Relaxed structures from a DFT study of interstitial H in amorphous In-Ga-Zn oxide (In:Ga:Zn = 2:3:1)

They can include metastable forms and reference structures, such as a clean host or a free molecule. Learned potentials proposed many of the starting structures, and made any amorphous part.

A periodic cell (Ga36HIn24O102Zn12, charge +1), relaxed in r2SCAN:
175
Lattice="12.9229 0 0 0 12.9229 0 0 0 12.9229" pbc="T T T"
O 7.414 8.423 0.123
O 3.507 2.358 0.163
Ga 2.829 4.114 0.255
Zn 6.226 4.506 0.448
O 1.103 4.64 0.463
O 1.754 7.761 0.55
O 8.593 2.691 0.681
Ga 9.509 4.273 0.828
O 8.068 5.529 0.829
Zn 1.42 11.449 0.841
Ga 12.159 8.841 1.016
Zn 10.059 11.391 1.029
O 6.205 1.155 1.079
Ga 2.907 9.073 1.124
O 5.609 11.042 1.104
O 3.45 12.583 1.13
O 11.567 2.253 1.201
O 4.551 8.412 1.194
O 10.412 9.508 1.22
Ga 12.023 0.499 1.309
Ga 6.984 12.341 1.274
Ga 2.553 1.231 1.37
Zn 4.777 6.604 1.517
O 0.905 0.354 1.624
O 3.622 5.108 1.62
O 8.786 12.858 1.592
In 1.07 6.211 1.825
In 6.396 9.174 1.807
Ga 7.282 2.39 1.918
O 12.135 7.219 1.898
O 0.125 10.24 1.887
O 6.096 3.777 2.173
O 2.5 2.627 2.593
O 8.151 10.056 2.617
O 2.824 10.258 2.563
O 11.201 12.27 2.553
O 9.885 4.391 2.667
Zn 7.833 6.067 2.731
O 6.315 7.238 2.751
Zn 11.442 3.019 2.917
O 12.768 4.555 2.901
Ga 9.632 9.037 2.885
In 4.419 11.597 2.899
H 0.65 1.14 3.076
In 4.167 3.77 3.2
O 6.488 12.415 3.178
In 11.139 6.059 3.316
O 2.033 7.161 3.449
O 9.353 7.247 3.381
In 9.539 0.322 3.537
Ga 12.283 10.8 3.531
O 7.932 1.944 3.606
O 0.273 1.811 3.699
Ga 1.111 3.502 3.757
O 5.667 9.914 3.873
Zn 2.231 9.134 3.964
O 10.827 9.769 4.119
O 4.161 0.361 4.204
Zn 7.355 10.884 4.215
O 10.561 1.979 4.424
O 4.725 5.864 4.45
In 6.141 1.07 4.513
O 2.517 4.402 4.524
O 7.542 5.185 4.571
In 5.471 7.961 4.59
In 8.984 3.486 4.662
O 5.391 3.035 4.759
Ga 2.933 6.264 4.777
O 12.585 12.138 4.813
O 0.589 9.681 4.853
O 12.293 6.4 4.971
O 8.705 12.075 5.003
O 10.115 5.138 5.314
O 3.541 8.377 5.309
Ga 5.92 4.695 5.36
In 12.392 1.29 5.57
O 0.074 3.527 5.589
In 8.64 6.72 5.63
O 8.638 8.803 5.68
O 2.766 11.112 5.898
Ga 0.944 11.386 5.929
In 3.269 0.585 6.003
In 0.458 7.762 5.972
Ga 11.814 4.967 6.156
In 10.486 9.629 6.234
O 2.126 6.246 6.425
O 6.516 7.539 6.368
O 1.272 0.45 6.508
O 6.621 0.507 6.467
O 8.109 3.199 6.619
O 3.209 2.61 6.841
In 1.711 4.118 6.83
Ga 3.261 9.533 6.781
Ga 8.445 12.212 6.829
O 7.077 10.859 7.03
O 5.512 4.961 7.098
O 11.926 8.54 7.229
Ga 7.49 9.02 7.299
O 10.042 11.338 7.362
O 11.647 1.157 7.509
O 10.915 3.846 7.481
O 12.838 5.758 7.489
O 1.714 8.684 7.5
O 12.912 11.066 7.509
Ga 7.242 1.839 7.609
O 8.658 6.018 7.664
Ga 5.554 11.745 7.744
Ga 9.154 4.247 7.773
O 4.083 12.921 7.813
O 4.604 10.12 7.918
Ga 5.696 6.592 7.974
O 8.679 0.741 8.053
O 4.076 7.493 8.183
Ga 2.365 6.802 8.286
O 9.119 9.003 8.254
Ga 12.13 12.501 8.316
Zn 1.919 1.183 8.356
O 0.847 2.812 8.413
In 4.374 3.571 8.367
Ga 0.126 9.466 8.506
Ga 11.95 2.8 8.592
O 2.632 4.872 8.684
O 6.227 2.677 8.855
O 6.685 7.999 8.892
Ga 9.87 10.599 9.143
Ga 12.444 6.055 9.239
O 6.124 12.675 9.244
In 8.852 7.237 9.423
O 0.698 0.001 9.458
O 8.972 3.734 9.538
Ga 9.682 0.885 9.603
O 3.352 2.039 9.636
O 5.391 5.369 9.637
O 11.487 9.756 9.642
Ga 4.383 0.451 9.739
O 1.04 7.076 9.655
In 4.811 8.939 9.664
O 10.864 12.355 9.69
O 10.945 6.843 9.925
O 1.338 9.848 9.926
O 12.382 4.37 9.984
O 8.328 11.142 9.997
O 11.068 2.05 10.097
In 1.632 3.608 10.279
In 7.042 4.095 10.254
Ga 1.578 11.563 10.528
O 3.348 11.996 10.488
Zn 10.52 4.081 10.708
Ga 7.223 12.575 10.756
O 7.985 5.947 10.881
O 3.621 7.672 10.896
Ga 11.113 8.447 10.9
O 8.461 1.044 10.963
Ga 4.37 6 11.079
O 9.291 8.566 11.092
O 5.661 10.149 11.083
In 12.418 0.656 11.217
In 1.611 8.33 11.402
O 5.364 0.366 11.499
O 3.122 4.69 11.451
In 7.717 9.861 11.577
O 0.643 2.377 11.69
O 6.078 3.304 11.909
O 0.667 12.055 12.028
O 12.445 8.543 12.129
In 4.373 11.404 12.286
Ga 7.462 6.747 12.418
O 10.805 4.471 12.531
O 5.607 6.147 12.534
O 7.642 11.791 12.465
Ga 5.219 1.826 12.558
O 2.62 10.175 12.577
O 10.975 12.909 12.738
Zn 9.256 1.021 12.78
Zn 12.519 3.525 12.915

A periodic cell (Ga36HIn24O102Zn12, charge +1), relaxed in HSE06:
175
Lattice="12.9229 0 0 0 12.9229 0 0 0 12.9229" pbc="T T T"
Zn 12.528 3.549 0.002
O 7.388 8.419 0.118
O 3.514 2.357 0.171
Ga 2.831 4.11 0.251
Zn 6.254 4.493 0.429
O 1.117 4.657 0.481
O 1.737 7.785 0.542
O 8.606 2.703 0.7
Ga 9.515 4.285 0.834
O 8.075 5.54 0.825
Zn 1.433 11.471 0.843
Ga 12.166 8.85 1.013
Zn 10.089 11.418 1.026
O 6.223 1.161 1.066
Ga 2.906 9.082 1.117
O 5.605 11.044 1.104
O 11.593 2.275 1.217
O 4.543 8.412 1.177
O 10.424 9.529 1.218
O 3.449 12.581 1.153
Ga 12.035 0.526 1.321
Ga 6.981 12.344 1.27
Ga 2.571 1.234 1.386
Zn 4.779 6.607 1.498
O 0.914 0.38 1.629
O 3.645 5.093 1.603
O 8.787 12.857 1.594
In 1.068 6.231 1.819
In 6.377 9.169 1.799
Ga 7.288 2.389 1.923
O 12.14 7.229 1.896
O 0.123 10.254 1.889
O 6.098 3.768 2.154
O 2.524 2.629 2.604
O 8.133 10.029 2.603
O 2.834 10.238 2.576
O 11.206 12.301 2.558
O 9.905 4.412 2.666
Zn 7.839 6.101 2.731
O 6.3 7.246 2.756
Zn 11.452 3.04 2.93
O 12.786 4.564 2.909
Ga 9.631 9.043 2.863
In 4.42 11.588 2.894
H 0.664 1.159 3.082
In 4.179 3.785 3.187
O 6.479 12.431 3.166
In 11.147 6.074 3.313
O 2.067 7.144 3.42
O 9.372 7.258 3.367
In 9.53 0.329 3.539
Ga 12.28 10.809 3.524
O 7.939 1.956 3.61
O 0.299 1.822 3.714
Ga 1.131 3.513 3.746
O 5.655 9.909 3.86
Zn 2.21 9.112 3.969
O 10.812 9.795 4.099
O 4.181 0.315 4.242
Zn 7.345 10.894 4.176
O 10.567 1.978 4.417
In 6.137 1.079 4.508
O 2.535 4.394 4.53
O 4.718 5.873 4.461
O 7.552 5.195 4.575
In 5.456 7.967 4.588
O 5.404 3.048 4.73
In 9 3.495 4.662
Ga 2.923 6.269 4.786
O 12.601 12.133 4.81
O 12.315 6.4 4.946
O 0.576 9.664 4.865
O 8.713 12.054 4.983
Ga 5.92 4.706 5.348
O 10.129 5.147 5.31
O 3.528 8.357 5.326
In 12.413 1.281 5.562
O 0.096 3.542 5.604
In 8.648 6.705 5.643
O 8.641 8.77 5.701
O 2.744 11.079 5.946
Ga 0.928 11.354 5.933
In 3.274 0.51 6.022
In 0.398 7.751 6.026
Ga 11.836 4.981 6.152
In 10.449 9.675 6.191
O 6.719 0.552 6.423
O 2.099 6.211 6.426
O 6.494 7.544 6.36
O 1.283 0.444 6.511
O 8.158 3.226 6.617
O 3.239 2.563 6.843
In 1.77 4.068 6.79
Ga 3.225 9.488 6.811
Ga 8.386 12.235 6.804
O 7.032 10.846 7.031
O 5.513 4.949 7.09
O 11.876 8.619 7.208
Ga 7.474 9.004 7.297
O 9.966 11.327 7.344
O 11.671 1.168 7.489
O 10.939 3.869 7.48
O 12.765 5.887 7.479
O 1.669 8.658 7.522
O 12.905 11.093 7.523
Ga 7.291 1.87 7.591
O 8.679 6.032 7.667
Ga 9.183 4.27 7.778
Ga 5.527 11.652 7.823
O 4.133 12.888 7.805
Ga 5.665 6.582 7.957
O 4.551 10.066 7.974
O 8.686 0.743 8.065
O 4.04 7.458 8.194
Ga 2.337 6.76 8.284
O 9.063 9.001 8.289
Ga 12.159 12.538 8.331
Zn 1.929 1.201 8.354
O 0.855 2.825 8.4
In 4.389 3.544 8.362
Ga 0.079 9.497 8.511
Ga 11.959 2.804 8.576
O 2.632 4.835 8.658
O 6.251 2.685 8.829
O 6.649 7.968 8.883
Ga 9.848 10.602 9.118
Ga 12.422 6.074 9.246
O 6.122 12.632 9.274
In 8.84 7.239 9.431
O 0.713 0.017 9.474
O 8.973 3.755 9.536
Ga 9.694 0.87 9.604
O 3.377 2.019 9.619
O 5.373 5.341 9.633
O 11.447 9.749 9.647
Ga 4.39 0.433 9.746
O 1.055 7.023 9.689
In 4.809 8.882 9.692
O 10.872 12.35 9.662
O 10.93 6.853 9.945
O 1.291 9.847 9.944
O 12.38 4.378 9.954
O 8.345 11.142 10.029
O 11.083 2.041 10.077
In 7.038 4.098 10.238
In 1.619 3.632 10.257
Ga 1.58 11.558 10.542
O 3.349 11.983 10.489
Zn 10.531 4.072 10.702
Ga 7.24 12.569 10.765
O 7.957 5.953 10.868
O 3.612 7.648 10.913
Ga 11.083 8.454 10.916
O 8.483 1.028 10.969
Ga 4.365 5.975 11.077
O 9.265 8.544 11.118
O 5.656 10.117 11.084
In 12.445 0.685 11.223
O 3.108 4.674 11.444
In 1.595 8.316 11.395
O 5.353 0.36 11.508
In 7.708 9.857 11.583
O 0.64 2.415 11.669
O 6.097 3.289 11.893
O 0.679 12.084 12.03
O 12.43 8.548 12.127
In 4.387 11.39 12.277
Ga 7.456 6.748 12.412
O 10.799 4.465 12.527
O 5.607 6.129 12.525
O 7.626 11.78 12.469
Ga 5.224 1.826 12.555
O 2.627 10.193 12.58
O 11.001 0.023 12.741
Zn 9.264 1.036 12.789

A periodic cell (Ga36HIn24O102Zn12, charge -1), relaxed in r2SCAN:
175
Lattice="12.9229 0 0 0 12.9229 0 0 0 12.9229" pbc="T T T"
O 7.466 8.499 0.07
O 3.599 2.383 0.228
Ga 2.831 4.085 0.252
Zn 6.287 4.473 0.391
O 1.102 4.519 0.561
O 1.791 7.743 0.59
Zn 1.219 11.346 0.596
O 8.594 2.69 0.67
Ga 9.522 4.265 0.737
O 8.07 5.519 0.816
Zn 10.417 11.492 0.878
Ga 12.208 8.779 0.966
O 6.294 1.161 1.061
O 5.699 10.97 1.091
O 1.094 0.281 1.172
O 11.523 2.183 1.188
Ga 2.916 9.08 1.203
O 10.498 9.531 1.199
O 3.755 12.648 1.178
Ga 7.046 12.311 1.252
Ga 2.691 1.167 1.423
O 4.539 8.361 1.431
O 3.558 5.123 1.643
Zn 4.83 6.536 1.588
O 8.853 12.762 1.561
O 12.202 7.167 1.835
In 6.454 9.143 1.826
O 0.193 10.158 1.829
Ga 12.443 0.768 1.91
Ga 7.315 2.411 1.941
In 1.176 6.146 1.887
O 6.13 3.819 2.158
O 11.37 12.272 2.534
O 9.881 4.456 2.574
O 2.888 10.289 2.607
O 2.595 2.466 2.724
O 6.464 7.166 2.726
O 8.191 10.006 2.652
Zn 7.909 5.875 2.755
Zn 11.401 3.068 2.91
Ga 9.708 9.062 2.852
In 4.517 11.57 2.924
O 12.804 4.577 2.971
In 4.191 3.754 3.203
In 11.197 6.02 3.197
O 6.567 12.349 3.167
O 0.124 1.759 3.389
O 9.402 7.24 3.404
In 9.58 0.221 3.466
Ga 12.413 10.685 3.522
O 7.967 1.942 3.61
O 1.84 7.141 3.669
Ga 1.118 3.361 3.761
O 5.733 9.853 3.912
Zn 2.429 9.289 4.126
O 10.873 9.777 4.115
O 4.251 0.304 4.266
Zn 7.453 10.772 4.306
O 10.563 1.836 4.379
O 2.531 4.417 4.392
O 4.798 5.798 4.383
In 6.239 0.998 4.498
In 5.553 7.873 4.542
O 5.442 2.984 4.739
O 7.674 5.141 4.657
O 0.608 9.589 4.745
O 12.801 12.057 4.724
In 9.067 3.314 4.841
Ga 2.997 6.203 4.803
H 10.481 4.455 4.949
O 8.624 12.21 5.05
O 11.846 6.456 5.083
O 3.655 8.192 5.306
In 12.546 1.174 5.353
Ga 5.984 4.62 5.403
O 0.261 3.236 5.501
In 8.584 6.954 5.466
O 8.584 9.063 5.583
In 0.508 7.675 5.686
O 2.854 10.812 5.714
Ga 1.131 11.399 5.925
In 3.441 0.912 6.011
In 10.563 9.484 6.257
O 1.452 0.398 6.394
Ga 11.368 5.201 6.388
O 2.031 6.184 6.392
O 6.639 7.548 6.351
O 6.275 0.587 6.537
O 7.964 3.209 6.65
O 3.2 2.786 6.847
Ga 3.397 9.376 6.784
In 1.523 4.118 6.884
O 9.706 5.959 6.885
Ga 8.614 12.122 6.884
O 5.298 5.027 7.023
O 7.108 10.953 7.045
O 12.07 8.402 7.12
O 11.658 0.877 7.254
O 10.723 3.638 7.32
Ga 7.458 9.113 7.314
O 1.801 8.584 7.37
O 0.131 10.963 7.443
O 10.172 11.224 7.377
O 12.745 5.509 7.545
Ga 7.137 1.797 7.664
Ga 5.515 11.88 7.661
Ga 8.957 4.406 7.79
O 3.889 12.904 7.848
O 4.667 10.171 7.869
O 8.647 0.717 7.992
Ga 5.877 6.514 8.046
O 4.149 7.489 8.144
O 9.162 8.901 8.126
Ga 11.809 2.473 8.231
Ga 2.399 6.812 8.217
Ga 12.031 12.268 8.236
Zn 1.828 1.108 8.306
O 0.692 2.736 8.396
In 4.319 3.677 8.423
O 7.633 5.699 8.368
Ga 0.287 9.304 8.405
O 2.521 4.905 8.706
O 6.193 2.763 8.871
O 6.681 8.189 8.902
Ga 9.85 10.45 9.25
O 6.048 12.795 9.191
Ga 12.476 6.058 9.28
In 8.798 7.223 9.4
O 0.604 12.863 9.367
O 9.068 3.789 9.549
O 0.983 7.234 9.52
O 11.635 9.71 9.495
Ga 9.647 0.801 9.601
O 3.251 2.087 9.605
In 4.785 8.97 9.627
O 10.788 12.245 9.642
Ga 4.29 0.502 9.742
O 5.29 5.39 9.689
O 1.546 9.797 9.801
O 8.217 11.18 9.848
O 11.095 1.967 9.898
O 10.906 6.86 9.863
In 7.105 4.265 10.156
In 1.533 3.554 10.267
O 12.558 4.551 10.278
Ga 1.542 11.533 10.364
Zn 10.693 3.948 10.601
O 3.262 12.104 10.583
Ga 7.157 12.653 10.699
Ga 11.208 8.461 10.785
O 9.413 8.937 10.823
O 8.415 1.094 10.901
O 3.615 7.686 10.899
O 8.019 6.081 10.994
Ga 4.311 6.002 11.13
O 5.574 10.181 11.084
In 12.378 0.558 11.268
In 1.659 8.375 11.403
O 5.339 0.42 11.468
O 3.06 4.695 11.464
In 7.653 9.94 11.501
O 0.601 2.272 11.669
O 6.124 3.342 11.829
O 0.443 11.72 11.795
O 12.492 8.499 12.071
In 4.371 11.464 12.333
O 7.576 11.851 12.375
O 10.821 4.389 12.458
Ga 7.397 6.786 12.503
O 10.837 12.881 12.532
Ga 5.3 1.866 12.553
O 5.567 6.162 12.591
O 2.647 10.164 12.635
Zn 9.29 1.041 12.773
Zn 12.516 3.439 12.906

A periodic cell (Ga36HIn24O102Zn12, charge -1), relaxed in HSE06:
175
Lattice="12.9229 0 0 0 12.9229 0 0 0 12.9229" pbc="T T T"
O 7.388 8.464 0.092
O 3.604 2.39 0.227
Ga 2.831 4.09 0.256
Zn 6.299 4.454 0.369
O 1.113 4.559 0.568
O 1.753 7.782 0.579
Zn 1.243 11.364 0.61
O 8.609 2.694 0.69
Ga 9.522 4.273 0.752
O 8.065 5.514 0.825
Zn 10.445 11.518 0.873
O 6.315 1.148 1.028
Ga 12.207 8.783 0.953
O 5.692 10.97 1.091
O 1.109 0.299 1.191
O 11.566 2.201 1.197
Ga 2.903 9.097 1.194
O 10.505 9.549 1.196
Ga 7.05 12.302 1.243
O 3.761 12.653 1.162
Ga 2.707 1.175 1.419
O 4.502 8.354 1.456
O 3.566 5.113 1.641
Zn 4.831 6.535 1.575
O 8.858 12.76 1.557
O 12.198 7.178 1.842
In 6.413 9.134 1.827
O 0.183 10.171 1.821
Ga 12.465 0.788 1.933
Ga 7.309 2.397 1.932
In 1.17 6.177 1.884
O 6.099 3.778 2.126
O 11.381 12.299 2.532
O 9.911 4.475 2.573
O 8.166 9.968 2.628
O 2.887 10.301 2.609
O 2.613 2.456 2.735
Zn 7.916 5.932 2.746
O 6.439 7.178 2.749
Ga 9.702 9.066 2.83
Zn 11.419 3.084 2.916
In 4.518 11.582 2.896
O 12.821 4.588 2.982
O 6.551 12.373 3.149
In 4.192 3.755 3.195
In 11.214 6.03 3.208
O 0.141 1.767 3.412
O 9.418 7.245 3.404
In 9.585 0.233 3.454
Ga 12.408 10.696 3.512
O 7.964 1.953 3.603
O 1.852 7.149 3.648
Ga 1.131 3.371 3.768
O 5.71 9.858 3.898
Zn 2.43 9.31 4.141
O 10.864 9.792 4.09
Zn 7.432 10.786 4.245
O 4.281 0.278 4.3
O 10.56 1.84 4.366
O 2.547 4.417 4.392
O 4.785 5.816 4.392
In 6.244 1.012 4.503
O 7.663 5.148 4.635
In 5.531 7.891 4.553
O 5.444 2.991 4.734
O 12.802 12.065 4.724
In 9.071 3.336 4.806
Ga 2.981 6.21 4.793
O 0.596 9.594 4.75
H 10.477 4.463 4.948
O 8.675 12.134 4.982
O 11.88 6.448 5.085
O 3.64 8.202 5.326
In 12.548 1.183 5.357
Ga 5.971 4.642 5.378
O 0.296 3.224 5.51
In 8.568 6.939 5.457
O 8.583 9.015 5.601
In 0.488 7.7 5.722
O 2.814 10.785 5.769
Ga 1.097 11.376 5.934
In 3.387 0.881 5.983
In 10.518 9.557 6.207
O 6.625 7.532 6.336
O 1.439 0.375 6.433
Ga 11.377 5.257 6.424
O 2.024 6.193 6.385
O 6.619 0.535 6.48
O 8.033 3.244 6.636
O 3.169 2.745 6.847
Ga 3.349 9.338 6.828
Ga 8.456 12.209 6.811
In 1.53 4.132 6.878
O 9.7 5.975 6.864
O 5.313 5.001 7.019
O 7.047 10.896 7.032
O 12.014 8.477 7.089
O 11.694 0.942 7.262
Ga 7.468 9.074 7.314
O 10.014 11.248 7.307
O 10.763 3.705 7.36
O 1.733 8.572 7.407
O 0.075 11.001 7.458
Ga 7.236 1.845 7.641
O 12.766 5.574 7.558
Ga 5.51 11.763 7.72
O 4.05 0.014 7.757
Ga 8.977 4.437 7.793
O 8.695 0.74 8.024
Ga 5.862 6.494 8.043
O 4.575 10.135 7.953
Ga 2.376 6.792 8.232
O 4.117 7.467 8.152
O 9.124 8.896 8.183
Zn 1.861 1.185 8.316
Ga 11.825 2.526 8.26
Ga 12.124 12.384 8.269
O 0.704 2.781 8.412
In 4.325 3.643 8.39
O 7.638 5.701 8.369
Ga 0.195 9.349 8.41
O 2.535 4.877 8.69
O 6.202 2.739 8.825
O 6.644 8.149 8.886
Ga 9.853 10.535 9.105
O 6.077 12.698 9.218
Ga 12.471 6.065 9.304
In 8.764 7.21 9.442
O 0.663 12.91 9.39
O 9.052 3.768 9.535
O 11.524 9.693 9.513
Ga 9.684 0.81 9.608
O 3.297 2.047 9.576
O 1.019 7.17 9.582
O 10.822 12.261 9.578
Ga 4.341 0.475 9.721
O 5.275 5.361 9.678
In 4.793 8.922 9.661
O 10.895 6.847 9.847
O 1.428 9.8 9.825
O 11.124 1.976 9.915
O 8.288 11.126 9.912
In 7.088 4.237 10.135
In 1.528 3.602 10.268
O 12.536 4.541 10.266
Ga 1.565 11.538 10.372
O 3.307 12.047 10.514
Zn 10.661 3.965 10.611
Ga 7.203 12.602 10.705
Ga 11.115 8.443 10.809
O 8.444 1.05 10.91
O 3.603 7.672 10.915
O 7.975 6.009 10.999
O 9.303 8.673 10.997
Ga 4.308 5.985 11.122
O 5.603 10.139 11.094
In 12.428 0.611 11.311
In 1.623 8.354 11.39
O 5.335 0.404 11.46
O 3.051 4.686 11.463
In 7.679 9.893 11.532
O 0.636 2.319 11.677
O 6.134 3.313 11.813
O 0.495 11.787 11.806
O 12.45 8.503 12.055
In 4.397 11.447 12.307
O 7.575 11.808 12.382
Ga 5.296 1.849 12.541
O 10.809 4.391 12.466
Ga 7.397 6.768 12.494
O 10.865 12.907 12.514
O 5.556 6.138 12.587
O 2.663 10.182 12.628
Zn 9.298 1.044 12.774
Zn 12.525 3.481 12.913

A periodic cell (Ga36HIn24O102Zn12, charge +1), relaxed in r2SCAN:
175
Lattice="12.9229 0 0 0 12.9229 0 0 0 12.9229" pbc="T T T"
O 3.494 2.344 0.099
O 7.41 8.421 0.087
Ga 2.833 4.106 0.237
Zn 6.151 4.49 0.513
O 1.777 7.716 0.558
Zn 1.229 11.324 0.618
O 8.609 2.652 0.688
O 1.123 4.528 0.66
Ga 9.493 4.25 0.828
O 8.031 5.49 0.816
Ga 12.106 8.821 0.987
Zn 10.167 11.424 1.009
O 3.648 12.555 1.022
O 6.245 1.12 1.054
O 5.675 10.973 1.068
Ga 2.581 1.075 1.16
O 11.581 2.284 1.191
Ga 2.871 9.067 1.184
O 10.382 9.522 1.2
O 0.961 0.242 1.307
Ga 12.102 0.566 1.343
O 4.511 8.385 1.31
Ga 7.02 12.294 1.253
Zn 4.756 6.573 1.538
O 3.731 4.985 1.591
O 8.82 12.818 1.592
In 6.409 9.13 1.808
O 0.108 10.203 1.826
Ga 7.306 2.347 1.922
In 1.013 6.243 1.865
O 12.069 7.237 1.904
O 6.119 3.715 2.228
O 8.139 10.043 2.631
O 2.836 10.3 2.569
O 11.275 12.298 2.553
O 2.82 2.107 2.683
O 9.797 4.404 2.691
Zn 7.842 5.967 2.744
O 6.342 7.173 2.722
Zn 11.464 3.033 2.89
O 12.594 4.718 2.941
Ga 9.628 9.053 2.882
In 4.463 11.589 2.865
O 6.517 12.375 3.141
H 1.938 2.007 3.176
In 4.154 3.691 3.207
In 11.047 6.113 3.364
O 9.293 7.268 3.393
In 9.58 0.299 3.523
O 1.909 7.189 3.547
Ga 12.351 10.758 3.511
O 7.96 1.91 3.62
O 0.485 2.089 3.653
O 5.681 9.867 3.877
Ga 0.777 3.845 4.091
Zn 2.401 9.319 4.11
O 10.828 9.803 4.104
Zn 7.356 10.857 4.23
O 4.28 0.211 4.341
O 2.458 4.439 4.3
O 10.617 1.968 4.376
O 4.718 5.781 4.423
In 6.216 1.001 4.512
In 5.514 7.893 4.544
O 7.51 5.133 4.599
In 8.998 3.454 4.684
O 12.739 12.124 4.736
O 5.335 2.941 4.816
Ga 2.945 6.257 4.765
O 0.585 9.68 4.756
O 8.671 12.124 5.01
O 12.145 6.457 5.082
In 12.555 1.227 5.334
O 3.606 8.238 5.309
Ga 5.889 4.622 5.375
O 10.041 5.132 5.393
In 8.57 6.701 5.663
O 8.647 8.794 5.682
O 12.879 3.664 5.766
In 0.518 7.815 5.797
O 2.812 10.844 5.763
Ga 1.085 11.413 5.902
In 3.387 0.956 5.973
In 10.519 9.563 6.227
Ga 11.692 5.093 6.323
O 1.419 0.464 6.414
O 2.086 6.204 6.402
O 6.524 7.541 6.359
O 6.535 0.49 6.512
O 8.082 3.151 6.644
O 3.178 2.852 6.829
Ga 3.359 9.399 6.81
Ga 8.514 12.178 6.845
In 1.572 4.211 7.041
O 7.111 10.877 7.017
O 5.506 4.985 7.105
O 11.992 8.498 7.167
O 11.681 1.03 7.262
Ga 7.497 9.043 7.292
O 1.736 8.62 7.427
O 0.075 11.033 7.435
O 10.132 11.317 7.358
O 10.857 3.872 7.594
O 12.837 5.695 7.648
Ga 5.546 11.838 7.64
Ga 7.195 1.8 7.655
O 8.605 6.003 7.708
O 4.014 0.06 7.767
Ga 9.069 4.222 7.827
O 4.646 10.174 7.899
O 8.688 0.73 8.033
Ga 5.7 6.622 7.961
O 4.069 7.55 8.132
O 9.141 8.996 8.231
Ga 12.042 12.389 8.196
Zn 1.888 1.147 8.326
Ga 11.874 2.552 8.34
Ga 2.335 6.857 8.27
In 4.356 3.667 8.43
Ga 0.183 9.411 8.439
O 0.755 2.781 8.466
O 2.601 4.946 8.775
O 6.205 2.711 8.877
O 6.685 8.031 8.873
Ga 9.868 10.555 9.162
O 6.111 12.732 9.179
O 0.638 12.91 9.338
Ga 12.498 6.067 9.4
In 8.859 7.252 9.44
Ga 9.652 0.86 9.614
O 3.305 2.068 9.593
O 8.956 3.732 9.601
O 5.369 5.39 9.645
In 4.835 8.987 9.646
O 11.547 9.77 9.578
Ga 4.364 0.481 9.701
O 1.04 7.193 9.66
O 10.857 12.354 9.658
O 1.443 9.826 9.812
O 10.943 6.873 9.932
O 8.309 11.165 9.946
O 11.086 2.038 9.968
In 1.577 3.573 10.332
In 7.034 4.112 10.302
O 12.549 4.519 10.349
Ga 1.569 11.561 10.349
O 3.323 12.044 10.477
Zn 10.623 4.012 10.665
Ga 7.183 12.589 10.72
O 7.944 5.999 10.874
O 3.656 7.711 10.876
Ga 11.16 8.488 10.861
O 8.445 1.053 10.955
O 9.342 8.695 11.02
Ga 4.343 6.022 11.087
O 5.676 10.199 11.062
In 12.4 0.597 11.166
O 5.374 0.38 11.446
In 1.652 8.385 11.405
O 3.069 4.732 11.462
In 7.73 9.895 11.581
O 0.634 2.28 11.724
O 0.539 11.861 11.809
O 6.051 3.318 11.94
O 12.471 8.565 12.112
In 4.369 11.391 12.269
Ga 7.414 6.725 12.44
O 7.669 11.825 12.426
O 10.774 4.439 12.521
O 5.573 6.136 12.548
Ga 5.238 1.799 12.561
O 2.609 10.129 12.586
O 11.009 0.017 12.755
Zn 9.259 0.99 12.779
Zn 12.52 3.543 12.865
